Relaxed crystal structures

(H3O)Fe(AsF6)2F (Pnma), relaxed in r2SCAN+U+rVV10:
{"group": "Pnma", "cell": {"a": 12.222, "b": 7.168, "c": 10.373}, "sites": [["Fe", "4a", 0, 0, 0], ["H", "4c", 0.1661, 0.25, 0.4354], ["H", "8d", 0.1529, 0.1353, 0.5738], ["As", "4c", 0.3462, 0.25, 0.2514], ["As", "4c", 0.4038, 0.25, 0.7833], ["O", "4c", 0.1771, 0.25, 0.5301], ["F", "4c", 0.0447, 0.25, 0.7374], ["F", "4c", 0.0542, 0.25, 0.0125], ["F", "4c", 0.2065, 0.25, 0.2856], ["F", "4c", 0.2642, 0.25, 0.7929], ["F", "4c", 0.4835, 0.25, 0.2223], ["F", "8d", 0.1047, 0.5794, 0.1589], ["F", "8d", 0.0846, 0.5759, 0.3969], ["F", "8d", 0.137, 0.5791, 0.8725], ["F", "8d", 0.1759, 0.578, 0.6376]]}

Fe(AsF6)2F (Pnma), relaxed in r2SCAN+U+rVV10:
{"group": "Pnma", "cell": {"a": 12.061, "b": 7.16, "c": 9.826}, "sites": [["Fe", "4a", 0, 0, 0], ["As", "4c", 0.3291, 0.25, 0.2584], ["As", "4c", 0.4215, 0.25, 0.8051], ["F", "4c", 0.0608, 0.25, 0.7229], ["F", "4c", 0.056, 0.25, 0.0152], ["F", "4c", 0.2047, 0.25, 0.3376], ["F", "4c", 0.2816, 0.25, 0.7912], ["F", "4c", 0.4662, 0.25, 0.2169], ["F", "8d", 0.0829, 0.5744, 0.1609], ["F", "8d", 0.0748, 0.5717, 0.4162], ["F", "8d", 0.1297, 0.5737, 0.8926], ["F", "8d", 0.203, 0.5732, 0.6519]]}

(H3O)FeO(AsF6)2 (Pnma), relaxed in r2SCAN+U+rVV10:
{"group": "Pnma", "cell": {"a": 12.45, "b": 6.879, "c": 10.6}, "sites": [["Fe", "4a", 0, 0, 0], ["H", "4c", 0.1672, 0.25, 0.433], ["H", "8d", 0.1583, 0.1306, 0.5684], ["As", "4c", 0.3497, 0.25, 0.253], ["As", "4c", 0.4003, 0.25, 0.7815], ["O", "4c", 0.1814, 0.25, 0.5246], ["F", "4c", 0.0389, 0.25, 0.7262], ["O", "4c", 0.0393, 0.25, 0.0071], ["F", "4c", 0.213, 0.25, 0.2852], ["F", "4c", 0.263, 0.25, 0.7784], ["F", "4c", 0.4841, 0.25, 0.2237], ["F", "8d", 0.1014, 0.5698, 0.1596], ["F", "8d", 0.0964, 0.5692, 0.3938], ["F", "8d", 0.1341, 0.5696, 0.8706], ["F", "8d", 0.172, 0.5729, 0.6401]]}

(H3O)Fe2O(AsF6)4F (Pmc21), relaxed in r2SCAN+U+rVV10:
{"group": "Pmc2_1", "cell": {"a": 7.011, "b": 10.03, "c": 12.26}, "sites": [["Fe", "4c", 0.2371, 0.7794, -0.0019], ["As", "2a", 0, -0.0247, 0.3313], ["As", "2a", 0, 0.5231, 0.4241], ["F", "2a", 0, 0.5158, 0.0616], ["F", "2a", 0, 0.042, 0.1997], ["F", "2a", 0, 0.5389, 0.2861], ["F", "2a", 0, 0.9352, 0.4665], ["O", "2a", 0, 0.7917, 0.045], ["O", "2a", 0, 0.2957, 0.1887], ["H", "2a", 0, 0.1993, 0.171], ["H", "4c", 0.1166, 0.3428, 0.166], ["As", "2b", 0.5, 0.4568, 0.6633], ["As", "2b", 0.5, 0.9279, 0.5895], ["F", "2b", 0.5, 0.0687, 0.9507], ["F", "2b", 0.5, 0.3967, 0.7919], ["F", "2b", 0.5, 0.9476, 0.7272], ["F", "2b", 0.5, 0.5018, 0.5294], ["F", "2b", 0.5, 0.7662, 0.9468], ["F", "4c", 0.3232, 0.9388, 0.0849], ["F", "4c", 0.3193, 0.1863, 0.0947], ["F", "4c", 0.3222, 0.6673, 0.1296], ["F", "4c", 0.3228, 0.4297, 0.1933], ["F", "4c", 0.1771, 0.6108, 0.9081], ["F", "4c", 0.1787, 0.3652, 0.942], ["F", "4c", 0.1765, 0.8942, 0.8626], ["F", "4c", 0.1793, 0.1302, 0.7996]]}

Fe2O(AsF6)4F (Pmc21), relaxed in r2SCAN+U+rVV10:
{"group": "Pmc2_1", "cell": {"a": 6.961, "b": 9.778, "c": 12.321}, "sites": [["Fe", "4c", 0.2423, 0.7389, -0.0019], ["As", "2a", 0, 0.0229, 0.3235], ["As", "2a", 0, 0.5668, 0.4097], ["F", "2a", 0, 0.4493, 0.0472], ["F", "2a", 0, 0.1081, 0.2041], ["F", "2a", 0, 0.5409, 0.2736], ["F", "2a", 0, 0.9753, 0.4564], ["O", "2a", 0, 0.7508, 0.0425], ["As", "2b", 0.5, 0.5051, 0.6645], ["As", "2b", 0.5, 0.9535, 0.5686], ["F", "2b", 0.5, 0.0116, 0.9333], ["F", "2b", 0.5, 0.424, 0.7857], ["F", "2b", 0.5, 0.9609, 0.7056], ["F", "2b", 0.5, 0.5473, 0.5306], ["F", "2b", 0.5, 0.7232, 0.9446], ["F", "4c", 0.3197, 0.9003, 0.0779], ["F", "4c", 0.3163, 0.1575, 0.0615], ["F", "4c", 0.3188, 0.6308, 0.124], ["F", "4c", 0.3181, 0.3885, 0.1966], ["F", "4c", 0.1826, 0.5768, 0.9125], ["F", "4c", 0.1831, 0.3212, 0.9069], ["F", "4c", 0.1828, 0.8449, 0.8669], ["F", "4c", 0.1811, 0.083, 0.7891]]}

Fe2O(AsF6)4 (Pmc21), relaxed in r2SCAN+U+rVV10:
{"group": "Pmc2_1", "cell": {"a": 8.028, "b": 9.489, "c": 11.312}, "sites": [["Fe", "4c", 0.1997, 0.7982, -0.0019], ["As", "2a", 0, -0.091, 0.34], ["As", "2a", 0, 0.4237, 0.2768], ["F", "2a", 0, 0.2985, 0.1707], ["F", "2a", 0, 0.01, 0.2156], ["F", "2a", 0, 0.5164, 0.4055], ["F", "2a", 0, 0.8454, 0.4793], ["O", "2a", 0, 0.7786, 0.0603], ["As", "2b", 0.5, 0.4706, 0.4826], ["As", "2b", 0.5, 0.9439, 0.5595], ["F", "2b", 0.5, -0.031, 0.9253], ["F", "2b", 0.5, 0.658, 0.8746], ["F", "2b", 0.5, 0.9, 0.7043], ["F", "2b", 0.5, 0.5608, 0.6114], ["F", "4c", 0.3417, 0.92, 0.0998], ["F", "4c", 0.3435, 0.1657, 0.0218], ["F", "4c", 0.3447, 0.648, 0.0557], ["F", "4c", 0.1573, 0.5164, 0.2151], ["F", "4c", 0.1598, 0.6915, 0.8517], ["F", "4c", 0.3427, 0.4381, 0.9206], ["F", "4c", 0.1591, 0.9618, 0.8954], ["F", "4c", 0.1584, 0.1947, 0.793]]}

(H3O)Fe2O(AsF6)3F2 (C2/m), relaxed in r2SCAN+U+rVV10:
{"group": "I2/m", "cell": {"a": 17.305, "b": 7.196, "c": 12.859, "beta": 93.05}, "sites": [["Fe", "8j", -0.0956, 0.2411, 0.0341], ["O", "4g", 0, 0.1984, 0], ["F", "4i", -0.1221, 0, 0.0903], ["F", "4i", -0.0951, 0.5, -0.0002], ["F", "8j", -0.1572, 0.173, -0.0965], ["F", "8j", -0.0689, 0.3229, 0.19], ["F", "8j", -0.2074, 0.3267, 0.0885], ["As", "4i", -0.033, 0.5, 0.2788], ["F", "4i", -0.1213, 0.5, 0.3303], ["F", "4i", 0.0508, 0.5, 0.2163], ["F", "8j", -0.0001, 0.3263, 0.3643], ["As", "4i", -0.2778, 0.5, 0.0515], ["F", "4i", -0.3012, 0.5, 0.1843], ["F", "4i", -0.2465, 0.5, -0.0711], ["F", "8j", -0.3451, 0.3287, 0.0277], ["As", "4i", -0.1546, 0, -0.2027], ["F", "4i", -0.0558, 0, -0.1782], ["F", "4i", -0.2523, 0, -0.204], ["F", "8j", -0.1486, 0.1759, -0.2897], ["O", "4i", -0.0539, 0, 0.3146], ["H", "4i", -0.112, 0, 0.3151], ["H", "8j", -0.0303, 0.1159, 0.3426]]}

(H3O)Fe2O(AsF6)4F (C2/m), relaxed in r2SCAN+U+rVV10:
{"group": "C2/m", "cell": {"a": 22.96, "b": 7.177, "c": 11.773, "beta": 94.15}, "sites": [["Fe", "8j", 0.0651, 0.2427, 0.9325], ["H", "4i", 0.203, 0, 0.1504], ["H", "8j", 0.1633, 0.1129, 0.2379], ["As", "4i", 0.0052, 0, 0.309], ["As", "4i", 0.1735, 0, 0.5625], ["As", "4i", 0.3169, 0, 0.2073], ["As", "4i", 0.3673, 0, 0.813], ["O", "4g", 0, 0.2047, 0], ["O", "4i", 0.1658, 0, 0.1903], ["F", "4i", 0.0455, 0, 0.5927], ["F", "4i", 0.0477, 0, 0.1945], ["F", "4i", 0.1014, 0, 0.9488], ["F", "4i", 0.1573, 0, 0.7015], ["F", "4i", 0.1875, 0, 0.4196], ["F", "4i", 0.2457, 0, 0.5981], ["F", "4i", 0.261, 0, 0.0952], ["F", "4i", 0.2983, 0, 0.8567], ["F", "4i", 0.375, 0, 0.3046], ["F", "4i", 0.4386, 0, 0.7836], ["F", "4i", 0.4484, 0, 0.1034], ["F", "8j", 0.041, 0.1731, 0.7698], ["F", "8j", 0.0445, 0.1757, 0.3731], ["F", "8j", 0.115, 0.3239, 0.0808], ["F", "8j", 0.1415, 0.2085, 0.5417], ["F", "8j", 0.1489, 0.3244, 0.8722], ["F", "8j", 0.15, 0.3251, 0.2848], ["F", "8j", 0.2205, 0.3294, 0.7265]]}

(H3O)Fe2O(AsF6)4F (P21/m), relaxed in r2SCAN+U+rVV10:
{"group": "P2_1/m", "cell": {"a": 10.186, "b": 7.251, "c": 13.297, "beta": 107.42}, "sites": [["Fe", "4f", 0.1241, 0.4996, -0.0693], ["O", "2a", 0, 0, 0], ["F", "2e", 0.1976, 0.25, -0.0458], ["F", "2e", 0.0837, 0.75, -0.114], ["F", "4f", 0.2901, 0.5756, 0.0659], ["F", "4f", 0.2962, 0.5758, -0.1262], ["F", "4f", -0.0308, 0.5757, 0.2178], ["As", "2e", 0.3192, 0.75, 0.1671], ["F", "2e", 0.1461, 0.75, 0.1459], ["F", "2e", 0.4866, 0.75, 0.1733], ["F", "4f", 0.3397, 0.5778, 0.2612], ["As", "2e", 0.345, 0.75, -0.2037], ["F", "2e", 0.5061, 0.75, -0.1021], ["F", "2e", 0.1841, 0.75, -0.2895], ["F", "4f", 0.4054, 0.581, -0.2676], ["As", "2e", -0.0358, 0.75, 0.3191], ["F", "2e", 0.1391, 0.75, 0.3512], ["F", "2e", -0.2103, 0.75, 0.2631], ["F", "4f", -0.0399, 0.5759, 0.4027], ["O", "2e", 0.2989, 0.25, 0.1811], ["H", "2e", 0.3724, 0.25, 0.144], ["H", "4f", 0.3109, 0.3622, 0.2252], ["As", "2e", 0.3152, 0.25, 0.4734], ["F", "2e", 0.4387, 0.25, 0.5925], ["F", "2e", 0.1955, 0.25, 0.35], ["F", "2e", 0.4398, 0.25, 0.4125], ["F", "4f", 0.2545, 0.4524, 0.5003]]}

(H3O)Fe2O(AsF6)4F (C2/m), relaxed in HSE06+D3:
{"group": "C2/m", "cell": {"a": 23.614, "b": 7.187, "c": 12.148, "beta": 92.62}, "sites": [["Fe", "8j", 0.0617, 0.2429, 0.9285], ["H", "4i", 0.2106, 0, 0.1495], ["H", "8j", 0.1647, 0.1131, 0.2212], ["As", "4i", 0.007, 0, 0.3046], ["As", "4i", 0.1736, 0, 0.5455], ["As", "4i", 0.3221, 0, 0.2154], ["As", "4i", 0.3691, 0, 0.8303], ["O", "4g", 0, 0.206, 0], ["O", "4i", 0.1714, 0, 0.1777], ["F", "4i", 0.0445, 0, 0.6032], ["F", "4i", 0.0511, 0, 0.1963], ["F", "4i", 0.0965, 0, 0.9409], ["F", "4i", 0.1583, 0, 0.6805], ["F", "4i", 0.1875, 0, 0.4075], ["F", "4i", 0.2434, 0, 0.5768], ["F", "4i", 0.2697, 0, 0.1065], ["F", "4i", 0.303, 0, 0.8797], ["F", "4i", 0.3765, 0, 0.3107], ["F", "4i", 0.4369, 0, 0.7918], ["F", "4i", 0.451, 0, 0.1041], ["F", "8j", 0.0358, 0.172, 0.7739], ["F", "8j", 0.0434, 0.1752, 0.3679], ["F", "8j", 0.1118, 0.3257, 0.0692], ["F", "8j", 0.1415, 0.2056, 0.527], ["F", "8j", 0.1431, 0.3261, 0.8607], ["F", "8j", 0.1497, 0.3256, 0.2622], ["F", "8j", 0.2152, 0.3301, 0.7219]]}

(H3O)Fe2O(AsF6)4F (Pmn21), relaxed in r2SCAN+U+rVV10:
{"group": "Pmn2_1", "cell": {"a": 7.017, "b": 12.247, "c": 10.459}, "sites": [["Fe", "4b", 0.2385, 0.2595, 0.5066], ["O", "2a", 0, 0.3055, 0.503], ["F", "2a", 0, -0.2055, 0.012], ["As", "2a", 0, 0.1192, 0.2535], ["As", "2a", 0, 0.1356, 0.7702], ["F", "2a", 0, -0.2192, 0.7527], ["F", "2a", 0, -0.0172, 0.2808], ["F", "2a", 0, -0.0018, 0.7446], ["F", "2a", 0, 0.2571, 0.2389], ["As", "2a", 0, 0.6068, 0.2669], ["As", "2a", 0, 0.6401, 0.7354], ["F", "2a", 0, 0.2745, 0.7738], ["F", "2a", 0, 0.4747, 0.22], ["F", "2a", 0, 0.5022, 0.7404], ["F", "2a", 0, 0.7488, 0.2914], ["F", "4b", 0.3207, -0.1438, 0.1434], ["F", "4b", 0.3218, -0.1269, 0.3807], ["F", "4b", 0.3217, -0.1328, 0.878], ["F", "4b", 0.3223, -0.1058, 0.6405], ["F", "4b", 0.3249, 0.3614, 0.3652], ["F", "4b", 0.3216, 0.3516, 0.1259], ["F", "4b", 0.3249, 0.3673, 0.641], ["F", "4b", 0.3206, 0.4089, 0.8734], ["O", "2a", 0, -0.1343, 0.5106], ["H", "2a", 0, -0.1789, 0.4316], ["H", "4b", 0.1162, -0.1439, 0.5621]]}

(H3O)Fe2O(AsF6)4F (Pm), relaxed in r2SCAN+U+rVV10:
{"group": "Pm", "cell": {"a": 10.495, "b": 7.026, "c": 7.894, "beta": 129.09}, "sites": [["Fe", "2c", 0.0153, 0.2626, 0.0245], ["F", "1a", 0.0603, 0, 0.1271], ["O", "1b", -0.0359, 0.5, -0.0708], ["As", "1a", 0.1573, 0, -0.2214], ["F", "1a", -0.0053, 0, -0.4949], ["F", "1a", 0.2921, 0, 0.0585], ["F", "2c", 0.0377, 0.1756, -0.1992], ["F", "2c", 0.2549, 0.1792, -0.2406], ["As", "1a", -0.3623, 0, -0.2148], ["F", "1a", -0.232, 0, 0.066], ["F", "1a", -0.466, 0, -0.4936], ["F", "2c", -0.2258, 0.1747, -0.1972], ["F", "2c", -0.4784, 0.178, -0.2331], ["As", "1b", -0.1135, 0.5, 0.2971], ["F", "1b", 0.0487, 0.5, 0.5657], ["F", "1b", -0.2654, 0.5, 0.0224], ["F", "2c", -0.0092, 0.3199, 0.2606], ["F", "2c", -0.2103, 0.3231, 0.3316], ["As", "1b", 0.3959, 0.5, 0.2817], ["F", "1b", 0.2682, 0.5, 0.0038], ["F", "1b", 0.498, 0.5, 0.5536], ["F", "2c", 0.2583, 0.3205, 0.2599], ["F", "2c", 0.5141, 0.3219, 0.2982], ["O", "1a", -0.3667, 0, 0.2631], ["H", "1a", -0.4096, 0, 0.3443], ["H", "2c", -0.3041, 0.1164, 0.2886]]}
